Relaxed structures from a DFT study of the reaction Mo((CH3)3CN)2Cl2* → Mo(CH3C(CH2)(CH3)N)((CH3)3CN)Cl2* + H* on Mo(110) precovered with 6.8 N per nm²

They can include metastable forms and reference structures, such as a clean host or a free molecule. Learned potentials proposed many of the starting structures, and made any amorphous part.

A slab (Mo100N12), relaxed in rev-vdW-DF2 with the first 50 atoms held:
112
Lattice="13.6343 0 0 -4.5448 12.8545 0 0 0 25" pbc="T T F"
Mo 0 0 6
Mo 2.727 0 6
Mo 5.454 0 6
Mo 8.181 0 6
Mo 10.907 0 6
Mo -0.909 2.571 6
Mo 1.818 2.571 6
Mo 4.545 2.571 6
Mo 7.272 2.571 6
Mo 9.998 2.571 6
Mo -1.818 5.142 6
Mo 0.909 5.142 6
Mo 3.636 5.142 6
Mo 6.363 5.142 6
Mo 9.089 5.142 6
Mo -2.727 7.713 6
Mo 0 7.713 6
Mo 2.727 7.713 6
Mo 5.454 7.713 6
Mo 8.181 7.713 6
Mo -3.636 10.284 6
Mo -0.909 10.284 6
Mo 1.818 10.284 6
Mo 4.545 10.284 6
Mo 7.272 10.284 6
Mo 0.909 1.286 8.226
Mo 3.636 1.286 8.226
Mo 6.363 1.286 8.226
Mo 9.089 1.286 8.226
Mo 11.816 1.286 8.226
Mo 0 3.856 8.226
Mo 2.727 3.856 8.226
Mo 5.454 3.856 8.226
Mo 8.181 3.856 8.226
Mo 10.907 3.856 8.226
Mo -0.909 6.427 8.226
Mo 1.818 6.427 8.226
Mo 4.545 6.427 8.226
Mo 7.272 6.427 8.226
Mo 9.999 6.427 8.226
Mo -1.818 8.998 8.226
Mo 0.909 8.998 8.226
Mo 3.636 8.998 8.226
Mo 6.363 8.998 8.226
Mo 9.089 8.998 8.226
Mo -2.727 11.569 8.226
Mo 0 11.569 8.226
Mo 2.727 11.569 8.226
Mo 5.454 11.569 8.226
Mo 8.181 11.569 8.226
Mo 0.019 0.005 10.413
Mo 2.732 0.042 10.416
Mo 7.308 2.523 10.428
Mo 1.862 2.612 10.401
Mo 4.593 2.559 10.436
Mo 10.032 2.57 10.429
Mo -1.807 5.147 10.443
Mo 3.626 5.14 10.435
Mo 9.114 5.125 10.439
Mo 2.704 7.729 10.442
Mo 5.425 7.704 10.45
Mo 8.12 7.659 10.418
Mo 1.789 10.26 10.445
Mo 9.968 10.297 10.423
Mo 3.654 12.844 10.384
Mo -0.905 2.583 10.5
Mo 6.369 5.125 10.469
Mo 0.886 5.165 10.477
Mo -2.72 7.724 10.461
Mo -0.007 7.721 10.48
Mo -0.954 10.288 10.504
Mo 4.545 10.309 10.486
Mo 7.245 10.283 10.457
Mo 0.928 12.83 10.466
Mo 6.387 12.85 10.558
Mo 3.767 1.317 12.615
Mo 6.471 1.255 12.574
Mo 1.172 1.467 12.59
Mo 2.941 3.793 12.638
Mo 5.536 3.854 12.571
Mo 8.194 3.863 12.598
Mo 4.595 6.357 12.613
Mo 9.951 6.428 12.63
Mo 8.92 8.781 12.555
Mo 3.517 8.954 12.643
Mo -0.204 11.64 12.612
Mo -2.842 11.782 12.649
Mo 12.139 1.184 12.711
Mo 9.298 1.519 12.709
Mo 0.191 3.932 12.7
Mo 2.476 11.371 12.716
Mo 5.186 11.658 12.722
Mo 11.056 3.87 12.766
Mo 1.913 6.404 12.776
Mo 7.273 6.419 12.816
Mo -1.031 6.486 12.802
Mo 0.71 9.015 12.831
Mo 6.226 8.987 12.803
Mo -2.122 9.136 12.76
Mo 8.074 11.308 12.796
N 8.125 0.047 13.321
N 0.037 0.068 13.453
N 9.912 10.191 13.544
N 10.808 2.155 13.744
N 8.725 5.359 13.739
N -1.258 4.843 13.804
N 1.648 4.758 13.763
N 5.825 7.344 13.797
N 2.274 8.04 13.775
N -0.805 8.145 13.78
N 1.075 10.69 13.843
N 6.503 10.681 13.772
